Relaxed structures from a DFT study of SiI3OCH(CH2N(CH3)2)(CH3) adsorbed on Si-terminated NiSi2(111)

They can include metastable forms and reference structures, such as a clean host or a free molecule. Learned potentials proposed many of the starting structures, and made any amorphous part.

A slab (C5H12I3NNi48OSi97), relaxed in rev-vdW-DF2 with the first 72 atoms held:
167
Lattice="13.3188 0 0 -6.6594 11.5344 0 0 0 30" pbc="T T F"
Si 2.22 0 6
Si 8.879 0 6
Si -1.11 1.922 6
Si 5.549 1.922 6
Si 2.22 3.845 6
Si 8.879 3.845 6
Si -1.11 5.767 6
Si 5.55 5.767 6
Si -4.44 7.69 6
Si 2.22 7.69 6
Si -1.11 9.612 6
Si 5.55 9.612 6
Ni 4.44 0 6.785
Ni 11.099 0 6.785
Ni 1.11 1.922 6.785
Ni 7.769 1.922 6.785
Ni -2.22 3.845 6.785
Ni 4.44 3.845 6.785
Ni 1.11 5.767 6.785
Ni 7.769 5.767 6.785
Ni -2.22 7.69 6.785
Ni 4.44 7.69 6.785
Ni -5.549 9.612 6.785
Ni 1.11 9.612 6.785
Si 0 0 7.57
Si 6.659 0 7.57
Si 3.33 1.922 7.57
Si 9.989 1.922 7.57
Si 0 3.845 7.57
Si 6.659 3.845 7.57
Si -3.33 5.767 7.57
Si 3.33 5.767 7.57
Si 0 7.69 7.57
Si 6.659 7.69 7.57
Si -3.33 9.612 7.57
Si 3.33 9.612 7.57
Si 4.44 0 9.139
Si 11.099 0 9.139
Si 1.11 1.922 9.139
Si 7.769 1.922 9.139
Si -2.22 3.845 9.139
Si 4.44 3.845 9.139
Si 1.11 5.767 9.139
Si 7.769 5.767 9.139
Si -2.22 7.69 9.139
Si 4.44 7.69 9.139
Si -5.549 9.612 9.139
Si 1.11 9.612 9.139
Ni 0 0 9.924
Ni 6.659 0 9.924
Ni 3.33 1.922 9.924
Ni 9.989 1.922 9.924
Ni 0 3.845 9.924
Ni 6.659 3.845 9.924
Ni -3.33 5.767 9.924
Ni 3.33 5.767 9.924
Ni 0 7.69 9.924
Ni 6.659 7.69 9.924
Ni -3.33 9.612 9.924
Ni 3.33 9.612 9.924
Si 2.22 0 10.709
Si 8.879 0 10.709
Si -1.11 1.922 10.709
Si 5.549 1.922 10.709
Si 2.22 3.845 10.709
Si 8.879 3.845 10.709
Si -1.11 5.767 10.709
Si 5.55 5.767 10.709
Si -4.44 7.69 10.709
Si 2.22 7.69 10.709
Si -1.11 9.612 10.709
Si 5.55 9.612 10.709
Si 0.006 0.01 12.278
Si 6.667 0.009 12.276
Si 3.337 1.932 12.277
Si 9.996 1.932 12.275
Si 0.005 3.853 12.277
Si 6.664 3.853 12.275
Si -3.326 5.778 12.277
Si 3.333 5.772 12.277
Si 0.005 7.698 12.273
Si 6.663 7.697 12.278
Si -3.325 9.624 12.276
Si 3.336 9.62 12.277
Ni 2.227 0.01 13.066
Ni 8.887 0.008 13.07
Ni -1.106 1.932 13.066
Ni 5.558 1.93 13.07
Ni 2.223 3.849 13.074
Ni 8.883 3.852 13.065
Ni -1.107 5.776 13.066
Ni 5.551 5.77 13.068
Ni -4.437 7.702 13.068
Ni 2.221 7.694 13.065
Ni -1.105 9.62 13.066
Ni 5.554 9.618 13.063
Si 7.772 5.772 13.846
Si -2.219 7.695 13.849
Si 4.442 7.694 13.848
Si 1.113 9.616 13.848
Si 4.442 0.005 13.854
Si 11.108 0.004 13.858
Si 1.11 1.923 13.864
Si 7.774 1.926 13.854
Si -2.218 3.848 13.854
Si 4.441 3.846 13.857
Si 1.112 5.769 13.852
Si -5.549 9.623 13.861
Si 8.894 0.01 15.445
Si 8.883 3.85 15.443
Si -1.102 5.776 15.443
Si -4.443 7.708 15.445
Si 2.22 7.695 15.441
Si -1.105 9.618 15.442
Si 5.55 9.61 15.449
Si 2.24 0.01 15.452
Si -1.113 1.943 15.451
Si 5.556 1.933 15.45
Si 2.222 3.84 15.453
Si 5.553 5.773 15.45
Ni 7.774 5.777 16.148
Ni 4.45 0.009 16.166
Ni 11.118 0.009 16.167
Ni 1.105 1.915 16.178
Ni 7.778 1.928 16.164
Ni 4.442 3.849 16.169
Ni -2.218 3.856 16.166
Ni 1.116 5.772 16.161
Ni -2.217 7.695 16.156
Ni 4.441 7.696 16.154
Ni -5.552 9.636 16.171
Ni 1.112 9.622 16.155
Si 6.667 0.007 16.889
Si 3.331 1.929 16.912
Si 9.997 1.925 16.908
Si 0.004 3.854 16.894
Si 6.671 3.856 16.905
Si -3.329 5.775 16.881
Si 3.334 5.776 16.895
Si 0.003 7.696 16.902
Si 6.668 7.699 16.907
Si -3.321 9.615 16.889
Si 3.325 9.615 16.879
Si 0.004 0.012 16.953
H 5.769 9.586 18.752
H 2.047 0.363 19.082
H 11.923 1.568 19.144
N 6.637 11.49 19.054
H -5.039 10.156 19.2
H 4.644 10.887 19.211
H 0.33 2.025 19.294
C 5.629 10.45 19.426
C -5.308 11.167 19.523
C -0.427 1.283 19.58
I 5.422 5.84 20.123
I 9.247 7.008 20.304
H 3.95 8.625 20.468
H -5.256 11.228 20.62
H -0.508 1.247 20.677
O 6.733 8.95 20.932
C 5.663 9.912 20.857
Si 7.001 7.378 21.235
C 4.303 9.337 21.228
H 3.57 10.153 21.302
H 5.93 10.705 21.578
H 4.349 8.826 22.2
I 6.948 6.983 23.673

A slab (C5H12I3NNi48OSi97), relaxed in rev-vdW-DF2 with the first 72 atoms held:
167
Lattice="13.3188 0 0 -6.6594 11.5344 0 0 0 30" pbc="T T F"
Si 2.22 0 6
Si 8.879 0 6
Si -1.11 1.922 6
Si 5.549 1.922 6
Si 2.22 3.845 6
Si 8.879 3.845 6
Si -1.11 5.767 6
Si 5.55 5.767 6
Si -4.44 7.69 6
Si 2.22 7.69 6
Si -1.11 9.612 6
Si 5.55 9.612 6
Ni 4.44 0 6.785
Ni 11.099 0 6.785
Ni 1.11 1.922 6.785
Ni 7.769 1.922 6.785
Ni -2.22 3.845 6.785
Ni 4.44 3.845 6.785
Ni 1.11 5.767 6.785
Ni 7.769 5.767 6.785
Ni -2.22 7.69 6.785
Ni 4.44 7.69 6.785
Ni -5.549 9.612 6.785
Ni 1.11 9.612 6.785
Si 0 0 7.57
Si 6.659 0 7.57
Si 3.33 1.922 7.57
Si 9.989 1.922 7.57
Si 0 3.845 7.57
Si 6.659 3.845 7.57
Si -3.33 5.767 7.57
Si 3.33 5.767 7.57
Si 0 7.69 7.57
Si 6.659 7.69 7.57
Si -3.33 9.612 7.57
Si 3.33 9.612 7.57
Si 4.44 0 9.139
Si 11.099 0 9.139
Si 1.11 1.922 9.139
Si 7.769 1.922 9.139
Si -2.22 3.845 9.139
Si 4.44 3.845 9.139
Si 1.11 5.767 9.139
Si 7.769 5.767 9.139
Si -2.22 7.69 9.139
Si 4.44 7.69 9.139
Si -5.549 9.612 9.139
Si 1.11 9.612 9.139
Ni 0 0 9.924
Ni 6.659 0 9.924
Ni 3.33 1.922 9.924
Ni 9.989 1.922 9.924
Ni 0 3.845 9.924
Ni 6.659 3.845 9.924
Ni -3.33 5.767 9.924
Ni 3.33 5.767 9.924
Ni 0 7.69 9.924
Ni 6.659 7.69 9.924
Ni -3.33 9.612 9.924
Ni 3.33 9.612 9.924
Si 2.22 0 10.709
Si 8.879 0 10.709
Si -1.11 1.922 10.709
Si 5.549 1.922 10.709
Si 2.22 3.845 10.709
Si 8.879 3.845 10.709
Si -1.11 5.767 10.709
Si 5.55 5.767 10.709
Si -4.44 7.69 10.709
Si 2.22 7.69 10.709
Si -1.11 9.612 10.709
Si 5.55 9.612 10.709
Si 0.004 0.011 12.277
Si 6.667 0.009 12.278
Si 3.333 1.93 12.276
Si 9.995 1.932 12.275
Si 0.004 3.856 12.276
Si 6.664 3.851 12.277
Si -3.325 5.778 12.276
Si 3.336 5.775 12.273
Si 0.006 7.7 12.276
Si 6.665 7.699 12.277
Si -3.326 9.621 12.278
Si 3.339 9.622 12.277
Ni 2.221 0.009 13.066
Ni 8.889 0.007 13.068
Ni -1.107 1.933 13.069
Ni 5.551 1.926 13.067
Ni 2.223 3.853 13.067
Ni 8.884 3.852 13.065
Ni -1.107 5.778 13.07
Ni 5.553 5.773 13.066
Ni -4.437 7.696 13.068
Ni 2.228 7.696 13.065
Ni -1.105 9.621 13.062
Ni 5.558 9.621 13.075
Si 7.772 1.927 13.846
Si 4.443 3.847 13.849
Si 1.112 5.772 13.848
Si 1.112 9.616 13.848
Si 4.438 0 13.859
Si 11.104 0.005 13.857
Si 1.111 1.926 13.855
Si -2.218 3.852 13.854
Si 7.773 5.771 13.854
Si -2.219 7.7 13.858
Si 4.445 7.694 13.852
Si -5.541 9.616 13.866
Si -1.108 1.932 15.449
Si 5.548 1.917 15.445
Si 2.227 3.854 15.443
Si 8.887 3.853 15.443
Si -1.112 5.783 15.445
Si 5.552 5.777 15.443
Si 2.229 7.695 15.441
Si -1.094 9.62 15.447
Si 2.213 0.019 15.453
Si 8.886 0.008 15.45
Si 8.877 7.685 15.453
Si 5.564 9.623 15.454
Ni 7.771 1.93 16.147
Ni 11.107 0.009 16.169
Ni 1.111 1.935 16.166
Ni -2.216 3.858 16.165
Ni 4.447 3.851 16.156
Ni 1.115 5.772 16.155
Ni 7.772 5.771 16.167
Ni -2.223 7.71 16.167
Ni 4.446 7.7 16.161
Ni -5.529 9.62 16.181
Ni 1.117 9.618 16.153
Ni -2.227 11.526 16.169
Si 0.006 0.006 16.913
Si 6.66 0.01 16.905
Si 3.335 1.935 16.888
Si 9.988 1.935 16.904
Si 6.666 3.848 16.879
Si 0.003 3.856 16.889
Si -3.322 5.782 16.909
Si 3.337 5.774 16.903
Si 0.014 7.692 16.878
Si 6.663 7.696 16.896
Si 3.333 9.62 16.898
Si -3.328 9.617 16.954
H -1.187 9.825 18.753
H -3.974 7.623 19.145
N -3.27 9.621 19.056
H -4.663 11.204 19.083
H 3.716 0.178 19.202
H -1.748 8.201 19.217
H 8.083 8.886 19.294
C -1.865 9.273 19.429
C -3.683 10.97 19.524
C -4.215 8.604 19.581
I 2.226 11.411 20.116
I 5.954 2.601 20.304
H 0.558 8.741 20.468
H -3.762 10.985 20.621
H -4.144 8.552 20.678
C -1.415 9.576 20.859
O -1.121 10.985 20.928
Si 6.764 0.471 21.233
C -0.234 8.691 21.23
H -0.571 7.647 21.308
H -2.234 9.411 21.581
H 0.187 8.991 22.2
I 7.135 0.621 23.67

A slab (C5H12I3NNi48OSi97), relaxed in rev-vdW-DF2 with the first 72 atoms held:
167
Lattice="13.3188 0 0 -6.6594 11.5344 0 0 0 30" pbc="T T F"
Si 2.22 0 6
Si 8.879 0 6
Si -1.11 1.922 6
Si 5.549 1.922 6
Si 2.22 3.845 6
Si 8.879 3.845 6
Si -1.11 5.767 6
Si 5.55 5.767 6
Si -4.44 7.69 6
Si 2.22 7.69 6
Si -1.11 9.612 6
Si 5.55 9.612 6
Ni 4.44 0 6.785
Ni 11.099 0 6.785
Ni 1.11 1.922 6.785
Ni 7.769 1.922 6.785
Ni -2.22 3.845 6.785
Ni 4.44 3.845 6.785
Ni 1.11 5.767 6.785
Ni 7.769 5.767 6.785
Ni -2.22 7.69 6.785
Ni 4.44 7.69 6.785
Ni -5.549 9.612 6.785
Ni 1.11 9.612 6.785
Si 0 0 7.57
Si 6.659 0 7.57
Si 3.33 1.922 7.57
Si 9.989 1.922 7.57
Si 0 3.845 7.57
Si 6.659 3.845 7.57
Si -3.33 5.767 7.57
Si 3.33 5.767 7.57
Si 0 7.69 7.57
Si 6.659 7.69 7.57
Si -3.33 9.612 7.57
Si 3.33 9.612 7.57
Si 4.44 0 9.139
Si 11.099 0 9.139
Si 1.11 1.922 9.139
Si 7.769 1.922 9.139
Si -2.22 3.845 9.139
Si 4.44 3.845 9.139
Si 1.11 5.767 9.139
Si 7.769 5.767 9.139
Si -2.22 7.69 9.139
Si 4.44 7.69 9.139
Si -5.549 9.612 9.139
Si 1.11 9.612 9.139
Ni 0 0 9.924
Ni 6.659 0 9.924
Ni 3.33 1.922 9.924
Ni 9.989 1.922 9.924
Ni 0 3.845 9.924
Ni 6.659 3.845 9.924
Ni -3.33 5.767 9.924
Ni 3.33 5.767 9.924
Ni 0 7.69 9.924
Ni 6.659 7.69 9.924
Ni -3.33 9.612 9.924
Ni 3.33 9.612 9.924
Si 2.22 0 10.709
Si 8.879 0 10.709
Si -1.11 1.922 10.709
Si 5.549 1.922 10.709
Si 2.22 3.845 10.709
Si 8.879 3.845 10.709
Si -1.11 5.767 10.709
Si 5.55 5.767 10.709
Si -4.44 7.69 10.709
Si 2.22 7.69 10.709
Si -1.11 9.612 10.709
Si 5.55 9.612 10.709
Si 0.007 0.01 12.275
Si 6.667 0.01 12.277
Si 3.335 1.931 12.277
Si 9.994 1.931 12.275
Si 0.003 3.856 12.277
Si 6.663 3.85 12.277
Si -3.326 5.775 12.278
Si 3.334 5.776 12.273
Si 0.005 7.702 12.276
Si 6.665 7.698 12.277
Si -3.323 9.622 12.278
Si 3.337 9.622 12.276
Ni 2.224 0.009 13.066
Ni 8.887 0.007 13.07
Ni -1.106 1.93 13.065
Ni 5.552 1.927 13.074
Ni 8.881 3.848 13.068
Ni 2.223 3.853 13.066
Ni -1.108 5.78 13.068
Ni 5.551 5.772 13.065
Ni -4.435 7.696 13.063
Ni 2.225 7.698 13.066
Ni -1.103 9.622 13.066
Ni 5.558 9.62 13.07
Si -2.217 3.85 13.846
Si 1.111 5.773 13.849
Si 7.772 5.772 13.848
Si 4.443 7.694 13.848
Si 4.439 0.001 13.864
Si 11.104 0.004 13.854
Si 1.111 1.926 13.854
Si 7.771 1.924 13.857
Si 4.441 3.847 13.852
Si -2.219 7.702 13.861
Si -5.54 9.616 13.858
Si 1.112 9.617 13.855
Si -1.107 1.928 15.443
Si 2.227 3.855 15.443
Si -1.113 5.786 15.446
Si 5.549 5.774 15.441
Si -4.439 7.689 15.449
Si 2.224 7.696 15.442
Si 5.564 9.623 15.445
Si 2.216 0.021 15.451
Si 8.886 0.011 15.45
Si 5.551 1.919 15.452
Si 8.883 3.851 15.45
Si -1.09 9.623 15.453
Ni -2.215 3.856 16.148
Ni 11.108 0.007 16.164
Ni 1.112 1.934 16.166
Ni 7.772 1.928 16.168
Ni 4.446 3.85 16.161
Ni 1.112 5.774 16.156
Ni 7.771 5.774 16.153
Ni -2.222 7.715 16.172
Ni 4.441 7.7 16.155
Ni -5.53 9.622 16.168
Ni 1.12 9.621 16.166
Ni -2.225 11.528 16.178
Si 0.008 0.003 16.908
Si 6.66 0.007 16.912
Si 3.334 1.933 16.894
Si 10 1.934 16.905
Si 0 3.853 16.882
Si 6.664 3.855 16.895
Si -3.321 5.778 16.907
Si 3.333 5.774 16.903
Si 0.009 7.694 16.89
Si 6.655 7.693 16.879
Si 3.338 9.62 16.889
Si -3.326 9.625 16.954
H -4.216 7.665 18.761
N -3.351 9.572 19.056
H -1.282 9.982 19.081
H -4.726 11.184 19.144
H -1.707 8.24 19.203
H 7.976 8.967 19.215
H 3.659 0.107 19.292
C -4.357 8.532 19.431
C -1.977 9.252 19.524
C -3.756 10.9 19.579
I 8.752 3.933 20.115
I -0.74 5.092 20.31
H 7.28 6.714 20.486
H -1.924 9.315 20.621
H -3.837 10.866 20.677
O -3.252 7.038 20.943
C -4.322 8 20.865
Si -2.987 5.463 21.24
C 7.637 7.428 21.242
H 6.906 8.246 21.315
H -4.052 8.796 21.581
H 7.684 6.921 22.216
I 10.271 5.058 23.676

A slab (C5H12I3NNi48OSi97), relaxed in rev-vdW-DF2 with the first 72 atoms held:
167
Lattice="13.3188 0 0 -6.6594 11.5344 0 0 0 30" pbc="T T F"
Si 2.22 0 6
Si 8.879 0 6
Si -1.11 1.922 6
Si 5.549 1.922 6
Si 2.22 3.845 6
Si 8.879 3.845 6
Si -1.11 5.767 6
Si 5.55 5.767 6
Si -4.44 7.69 6
Si 2.22 7.69 6
Si -1.11 9.612 6
Si 5.55 9.612 6
Ni 4.44 0 6.785
Ni 11.099 0 6.785
Ni 1.11 1.922 6.785
Ni 7.769 1.922 6.785
Ni -2.22 3.845 6.785
Ni 4.44 3.845 6.785
Ni 1.11 5.767 6.785
Ni 7.769 5.767 6.785
Ni -2.22 7.69 6.785
Ni 4.44 7.69 6.785
Ni -5.549 9.612 6.785
Ni 1.11 9.612 6.785
Si 0 0 7.57
Si 6.659 0 7.57
Si 3.33 1.922 7.57
Si 9.989 1.922 7.57
Si 0 3.845 7.57
Si 6.659 3.845 7.57
Si -3.33 5.767 7.57
Si 3.33 5.767 7.57
Si 0 7.69 7.57
Si 6.659 7.69 7.57
Si -3.33 9.612 7.57
Si 3.33 9.612 7.57
Si 4.44 0 9.139
Si 11.099 0 9.139
Si 1.11 1.922 9.139
Si 7.769 1.922 9.139
Si -2.22 3.845 9.139
Si 4.44 3.845 9.139
Si 1.11 5.767 9.139
Si 7.769 5.767 9.139
Si -2.22 7.69 9.139
Si 4.44 7.69 9.139
Si -5.549 9.612 9.139
Si 1.11 9.612 9.139
Ni 0 0 9.924
Ni 6.659 0 9.924
Ni 3.33 1.922 9.924
Ni 9.989 1.922 9.924
Ni 0 3.845 9.924
Ni 6.659 3.845 9.924
Ni -3.33 5.767 9.924
Ni 3.33 5.767 9.924
Ni 0 7.69 9.924
Ni 6.659 7.69 9.924
Ni -3.33 9.612 9.924
Ni 3.33 9.612 9.924
Si 2.22 0 10.709
Si 8.879 0 10.709
Si -1.11 1.922 10.709
Si 5.549 1.922 10.709
Si 2.22 3.845 10.709
Si 8.879 3.845 10.709
Si -1.11 5.767 10.709
Si 5.55 5.767 10.709
Si -4.44 7.69 10.709
Si 2.22 7.69 10.709
Si -1.11 9.612 10.709
Si 5.55 9.612 10.709
Si 0.004 0.007 12.278
Si 6.663 0.008 12.274
Si 3.333 1.928 12.276
Si 9.991 1.937 12.277
Si 0.004 3.855 12.272
Si 6.663 3.855 12.278
Si -3.324 5.781 12.275
Si 3.337 5.777 12.277
Si 0.009 7.7 12.278
Si 6.666 7.7 12.278
Si -3.323 9.62 12.277
Si 3.337 9.621 12.274
Ni 2.222 0.003 13.072
Ni 8.883 0.007 13.061
Ni -1.109 1.932 13.064
Ni 5.551 1.926 13.066
Ni 2.222 3.851 13.062
Ni 8.88 3.863 13.072
Ni -1.104 5.776 13.067
Ni 5.555 5.776 13.065
Ni -4.433 7.699 13.066
Ni 2.231 7.699 13.074
Ni -1.102 9.618 13.071
Ni 5.553 9.618 13.069
Si 1.112 1.925 13.846
Si 7.772 1.928 13.84
Si -2.22 3.853 13.85
Si 4.443 3.851 13.844
Si 1.113 5.772 13.848
Si 4.441 0.002 13.855
Si 11.101 0.002 13.851
Si 7.769 5.784 13.875
Si -2.22 7.694 13.858
Si 4.45 7.693 13.873
Si 1.115 9.617 13.854
Si 7.768 9.61 13.865
Si 8.883 0.004 15.438
Si -1.106 1.938 15.437
Si 5.552 1.926 15.446
Si 2.219 3.851 15.436
Si -1.105 5.775 15.444
Si 5.554 5.77 15.45
Si 2.236 7.704 15.449
Si -4.438 11.527 15.448
Si 8.873 3.871 15.45
Si -4.426 7.7 15.456
Si -1.105 9.621 15.451
Si 5.545 9.622 15.457
Ni 7.775 1.932 16.139
Ni 4.442 3.851 16.148
Ni 4.439 0.004 16.167
Ni 11.1 0.011 16.16
Ni 1.117 1.931 16.153
Ni -2.22 3.855 16.158
Ni 1.113 5.778 16.155
Ni 7.762 5.8 16.195
Ni -2.211 7.698 16.169
Ni 4.458 7.697 16.194
Ni 1.119 9.619 16.165
Ni 7.76 9.599 16.175
Si 0.002 0.021 16.864
Si 6.669 0.011 16.897
Si 3.333 1.934 16.89
Si 9.988 1.93 16.877
Si 6.67 3.85 16.899
Si 0.002 3.854 16.902
Si -3.326 5.777 16.9
Si 3.329 5.771 16.86
Si 0.008 7.697 16.892
Si -3.333 9.617 16.914
Si 3.338 9.621 16.918
Si 6.646 7.698 17.016
H 5.508 5.233 18.881
H 5.637 9.699 19.137
H 7.424 9.796 19.083
N 6.646 7.829 19.183
H 8.75 7.889 19.193
H 8.056 6.25 19.343
H 4.577 7.59 19.33
C 6.572 9.272 19.529
H 3.171 5.736 19.723
C 7.946 7.293 19.652
C 5.464 7.19 19.846
C 5.336 5.673 19.881
I 5.625 1.834 20.099
I 9.227 3.545 20.139
H 3.806 4.237 20.432
C 3.942 5.325 20.391
H 6.597 9.387 20.626
H 8.012 7.364 20.749
O 6.325 5.149 20.803
H 5.444 7.544 20.893
Si 6.948 3.669 21.082
H 3.798 5.738 21.401
I 7.051 3.448 23.527
